Relaxed structures: I41/a CaWO4(001) on Pbca ZnAs(100)

2 cells of CaWO4(001) on 1 of ZnAs(100), with [1-10] along [010]; the film is strained by +2.0% and −2.3% in the plane and +0.1% along its normal. The learned potential PET-MAD placed the film on the substrate, for up to three pairs of terminations. DFT then relaxed up to 6 Å on each side of the interface, with the rest of the substrate held and the rest of the film rigid, and the same atoms of each slab alone.

The interface (32 As, 14 Ca, 56 O, 14 W and 32 Zn atoms), relaxed in r2SCAN+rVV10:
148
Lattice="7.2148 0 0 0 7.5307 0 0 0 56" pbc="T T F"
As 6.649 0.799 6.811
As 4.177 4.56 6.806
Zn 0.923 2.309 7.91
Zn 2.693 6.079 7.902
Zn 4.716 1.163 8.221
Zn 6.116 4.926 8.211
As 3.153 3.084 8.483
As 0.464 6.848 8.483
As 6.699 3.058 9.867
As 4.129 6.817 9.866
Zn 0.83 0.99 10.493
Zn 2.783 4.752 10.49
Zn 4.444 2.757 10.823
Zn 6.385 6.522 10.821
As 3.075 0.784 11.457
As 0.539 4.55 11.457
As 6.681 0.765 12.696
As 4.141 4.53 12.696
Zn 0.836 2.761 13.253
Zn 2.771 6.526 13.253
Zn 4.444 1.005 13.693
Zn 6.379 4.77 13.693
As 3.074 3.001 14.25
As 0.534 6.766 14.25
As 6.681 3.001 15.527
As 4.141 6.766 15.527
Zn 0.836 1.005 16.084
Zn 2.771 4.77 16.084
Zn 4.444 2.761 16.524
Zn 6.379 6.526 16.524
As 3.074 0.765 17.081
As 0.534 4.53 17.081
As 6.681 0.765 18.357
As 4.141 4.53 18.357
Zn 0.836 2.761 18.914
Zn 2.771 6.526 18.914
Zn 4.444 1.005 19.354
Zn 6.379 4.77 19.354
As 3.074 3.001 19.911
As 0.534 6.766 19.911
As 6.681 3.001 21.187
As 4.141 6.766 21.187
Zn 0.836 1.005 21.744
Zn 2.771 4.77 21.744
Zn 4.444 2.761 22.185
Zn 6.379 6.526 22.185
As 3.074 0.765 22.742
As 0.534 4.53 22.742
As 6.693 0.755 24.002
As 4.14 4.545 23.982
Zn 0.79 2.763 24.58
Zn 2.719 6.496 24.585
Zn 4.433 0.922 24.97
Zn 6.358 4.747 25.042
As 3.065 3.023 25.519
As 0.48 6.759 25.602
As 4.1 6.782 26.927
As 6.737 3.05 26.951
Zn 1.016 1.101 27.168
Zn 2.55 4.882 27.196
Zn 4.487 2.412 27.507
Zn 6.21 6.284 28.042
As 3.024 0.806 28.451
As 0.584 4.563 28.535
O 6.047 6.856 30.065
O 6.617 2.093 30.376
O 3.204 5.522 30.372
O 2.641 2.69 30.491
W 6.404 0.594 31.263
Ca 2.86 0.36 31.357
W 2.87 4.153 31.428
Ca 6.489 4.212 31.394
O 0.709 0.087 32.097
O 4.93 0.77 32.276
O 1.335 4.513 32.335
O 4.393 3.869 32.367
O 6.088 5.814 33.145
O 2.465 1.997 33.199
O 6.828 2.542 33.156
O 3.209 6.346 33.175
Ca 4.649 2.292 34.127
Ca 1.031 6.09 34.099
W 1.037 2.308 34.209
W 4.655 6.059 34.182
O 4.948 0.031 35.118
O 0.732 0.788 35.118
O 1.331 3.816 35.14
O 4.363 4.569 35.14
O 3.13 1.906 35.942
O 6.165 2.699 35.937
O 6.737 5.671 35.942
O 2.557 6.465 35.937
W 2.841 0.419 36.903
W 6.448 4.184 36.903
Ca 6.448 0.419 36.956
Ca 2.841 4.184 36.956
O 4.262 0.112 37.932
O 1.421 0.713 37.938
O 0.655 3.877 37.932
O 5.028 4.479 37.938
O 6.065 1.994 38.778
O 3.227 2.596 38.77
O 2.457 5.76 38.778
O 6.834 6.361 38.77
Ca 1.038 2.301 39.753
W 4.644 2.301 39.808
W 1.037 6.066 39.808
Ca 4.646 6.066 39.753
O 1.326 0.024 40.767
O 4.361 0.815 40.772
O 4.934 3.79 40.767
O 0.753 4.58 40.772
O 6.737 1.906 41.575
O 2.557 2.699 41.571
O 3.13 5.671 41.575
O 6.165 6.465 41.571
W 6.448 0.419 42.536
W 2.841 4.184 42.536
Ca 2.841 0.419 42.59
Ca 6.448 4.184 42.59
O 0.655 0.112 43.566
O 5.028 0.713 43.572
O 4.262 3.877 43.566
O 1.421 4.479 43.572
O 2.462 1.981 44.462
O 6.827 2.613 44.459
O 6.07 5.746 44.462
O 3.219 6.379 44.459
Ca 4.644 2.298 45.431
Ca 1.037 6.063 45.431
W 1.036 2.298 45.478
W 4.644 6.063 45.478
O 4.91 0.07 46.378
O 0.771 0.76 46.376
O 1.303 3.835 46.378
O 4.378 4.526 46.376
O 3.077 1.999 47.281
O 6.212 2.596 47.282
O 6.684 5.764 47.281
O 2.604 6.362 47.282
W 2.837 0.415 48.155
Ca 6.444 0.414 48.156
Ca 2.837 4.179 48.156
W 6.444 4.18 48.155
O 4.269 0.251 49.164
O 1.404 0.585 49.162
O 0.662 4.016 49.164
O 5.011 4.35 49.162

The strained slab of I41/a CaWO4(001) alone (14 Ca, 56 O and 14 W atoms), relaxed in r2SCAN+rVV10:
84
Lattice="7.2148 0 0 0 7.5307 0 0 0 32" pbc="T T F"
O 6.66 1.829 6.606
O 2.613 2.709 6.608
O 3.053 5.594 6.606
O 6.221 6.475 6.608
Ca 2.834 0.387 7.616
W 6.441 0.387 7.595
W 2.834 4.152 7.595
Ca 6.441 4.153 7.616
O 0.757 0.085 8.518
O 4.911 0.69 8.519
O 4.365 3.85 8.518
O 1.303 4.455 8.519
O 2.474 1.998 9.413
O 6.803 2.541 9.412
O 6.082 5.763 9.413
O 3.195 6.307 9.412
W 1.031 2.271 10.429
Ca 4.639 2.271 10.354
Ca 1.032 6.037 10.354
W 4.639 6.037 10.429
O 4.939 0.007 11.366
O 0.737 0.771 11.37
O 1.332 3.772 11.366
O 4.345 4.537 11.37
O 3.125 1.875 12.191
O 6.16 2.668 12.186
O 6.732 5.64 12.191
O 2.553 6.434 12.186
W 2.836 0.388 13.152
Ca 6.443 0.388 13.205
Ca 2.836 4.153 13.205
W 6.444 4.153 13.152
O 4.258 0.081 14.181
O 1.416 0.682 14.188
O 0.65 3.846 14.181
O 5.024 4.448 14.188
O 6.06 1.963 15.028
O 3.222 2.565 15.02
O 2.453 5.729 15.028
O 6.83 6.33 15.02
Ca 1.034 2.27 16.003
Ca 4.641 6.035 16.003
W 4.64 2.27 16.058
W 1.032 6.035 16.058
O 4.356 0.784 17.022
O 4.929 3.759 17.016
O 0.748 4.549 17.022
O 1.322 7.524 17.016
O 6.732 1.875 17.825
O 2.553 2.668 17.82
O 3.125 5.64 17.825
O 6.16 6.434 17.82
Ca 2.836 0.388 18.839
W 6.444 0.388 18.786
W 2.836 4.153 18.786
Ca 6.443 4.153 18.839
O 0.65 0.081 19.815
O 5.024 0.682 19.822
O 4.258 3.846 19.815
O 1.416 4.448 19.822
O 2.458 1.95 20.711
O 6.822 2.582 20.709
O 6.065 5.715 20.711
O 3.215 6.348 20.709
W 1.032 2.267 21.727
Ca 4.639 2.267 21.68
Ca 1.032 6.032 21.68
W 4.639 6.032 21.727
O 4.905 0.039 22.627
O 0.766 0.729 22.625
O 1.298 3.804 22.627
O 4.373 4.495 22.625
O 3.072 1.968 23.531
O 6.207 2.565 23.532
O 6.68 5.733 23.531
O 2.6 6.331 23.532
W 2.832 0.384 24.404
Ca 6.44 0.383 24.406
Ca 2.832 4.148 24.406
W 6.44 4.149 24.404
O 4.264 0.22 25.413
O 1.399 0.554 25.412
O 0.657 3.985 25.413
O 5.007 4.319 25.412
